Relaxed crystal structures

Li2HgIn2S5 (Cm), relaxed in r2SCAN:
{"group": "Cm", "cell": {"a": 21.033, "b": 4.014, "c": 5.758, "beta": 105.83}, "sites": [["Li", "2a", 0, 0, 0], ["Li", "2a", 0.1951, 0, 0.1975], ["Hg", "2a", 0.408, 0, 0.4159], ["In", "2a", 0.5979, 0, 0.6047], ["In", "2a", 0.795, 0, 0.8052], ["S", "2a", 0.098, 0, 0.3496], ["S", "2a", 0.2946, 0, 0.544], ["S", "2a", 0.5036, 0, 0.7776], ["S", "2a", 0.6972, 0, 0.9609], ["S", "2a", 0.8984, 0, 0.1308]]}

K3HgInS4 (P212121), relaxed in r2SCAN:
{"group": "P2_12_12_1", "cell": {"a": 7.331, "b": 12.321, "c": 11.558}, "sites": [["K", "4a", 0.5847, 0.2468, 0.4842], ["K", "4a", 0.4452, 0.5854, 0.3929], ["K", "4a", 0.4335, 0.9107, 0.3769], ["Hg", "4a", 0.0676, 0.3758, 0.2054], ["In", "4a", 0.0548, 0.1187, 0.2094], ["S", "4a", 0.3055, 0.2364, 0.2825], ["S", "4a", 0.8916, 0.2408, 0.0748], ["S", "4a", 0.8333, 0.0615, 0.364], ["S", "4a", 0.8315, 0.4461, 0.3716]]}

K2CuHgInS4 (C2/c), relaxed in r2SCAN:
{"group": "I2/a", "cell": {"a": 13.889, "b": 10.724, "c": 6.246, "beta": 98.65}, "sites": [["K", "8f", 0.5097, 0.1273, 0.7279], ["Cu", "4e", 0.25, 0.6415, 0], ["Hg", "4e", 0.25, 0.3587, 0], ["In", "4e", 0.25, -0.012, 0], ["S", "8f", 0.3625, 0.1304, 0.2475], ["S", "8f", 0.1408, 0.882, 0.2159]]}

K3HgInTeS3 (P21/c), relaxed in r2SCAN:
{"group": "P2_1/n", "cell": {"a": 11.669, "b": 7.445, "c": 13.23, "beta": 87.41}, "sites": [["K", "4e", 0.218, 0.613, 0.2125], ["K", "4e", 0.1335, 0.4383, 0.6084], ["K", "4e", 0.1365, 0.4527, 0.8996], ["Hg", "4e", 0.9633, 0.0595, 0.3738], ["In", "4e", 0.9731, 0.0513, 0.1239], ["S", "4e", 0.0421, 0.2908, 0.2337], ["S", "4e", 0.836, 0.8928, 0.2392], ["S", "4e", 0.1057, 0.8269, 0.036], ["Te", "4e", 0.1314, 0.8072, 0.4437]]}

Cs3HgInTeS3 (P21/c), relaxed in r2SCAN:
{"group": "P2_1/n", "cell": {"a": 12.903, "b": 8.005, "c": 13.335, "beta": 89.69}, "sites": [["Cs", "4e", 0.2221, 0.5914, 0.2328], ["Cs", "4e", 0.1443, 0.4101, 0.5868], ["Cs", "4e", 0.1365, 0.444, 0.906], ["Hg", "4e", 0.9647, 0.0704, 0.3683], ["In", "4e", 0.9691, 0.0528, 0.1203], ["S", "4e", 0.0348, 0.2785, 0.2286], ["S", "4e", 0.8439, 0.9188, 0.2342], ["S", "4e", 0.1001, 0.8513, 0.0469], ["Te", "4e", 0.1169, 0.8337, 0.4472]]}

Cs2KHgInTeS3 (P21/c), relaxed in r2SCAN:
{"group": "P2_1/n", "cell": {"a": 12.561, "b": 7.806, "c": 13.344, "beta": 92.41}, "sites": [["Cs", "4e", 0.22, 0.5916, 0.2418], ["Cs", "4e", 0.1419, 0.4001, 0.575], ["K", "4e", 0.1442, 0.4635, 0.8832], ["Hg", "4e", 0.9651, 0.0701, 0.3662], ["In", "4e", 0.9657, 0.0434, 0.1183], ["S", "4e", 0.0257, 0.2819, 0.2295], ["S", "4e", 0.843, 0.8955, 0.2276], ["S", "4e", 0.1044, 0.8474, 0.0493], ["Te", "4e", 0.1342, 0.8557, 0.4566]]}

K3HgInTeS3 (P21/c), relaxed in r2SCAN:
{"group": "P2_1/c", "cell": {"a": 12.727, "b": 11.76, "c": 7.536, "beta": 88.26}, "sites": [["K", "4e", 0.2348, 0.2364, 0.5734], ["K", "4e", 0.6188, 0.13, 0.4398], ["K", "4e", 0.9239, 0.1352, 0.4325], ["Hg", "4e", 0.3713, 0.9619, 0.0617], ["In", "4e", 0.1199, 0.9598, 0.0566], ["S", "4e", 0.22, 0.0343, 0.3026], ["S", "4e", 0.231, 0.8242, 0.8967], ["S", "4e", 0.0578, 0.1128, 0.8444], ["Te", "4e", 0.4424, 0.1298, 0.8123]]}

Rb2KHgInTeS3 (P21/c), relaxed in r2SCAN:
{"group": "P2_1/c", "cell": {"a": 12.759, "b": 12.085, "c": 7.697, "beta": 88.28}, "sites": [["K", "4e", 0.2358, 0.2359, 0.5783], ["Rb", "4e", 0.6142, 0.1294, 0.4339], ["Rb", "4e", 0.9314, 0.1348, 0.422], ["Hg", "4e", 0.3709, 0.9624, 0.0669], ["In", "4e", 0.1191, 0.9627, 0.0631], ["S", "4e", 0.2183, 0.0386, 0.3027], ["S", "4e", 0.2314, 0.8286, 0.9142], ["S", "4e", 0.0597, 0.1103, 0.8516], ["Te", "4e", 0.4396, 0.1285, 0.8249]]}
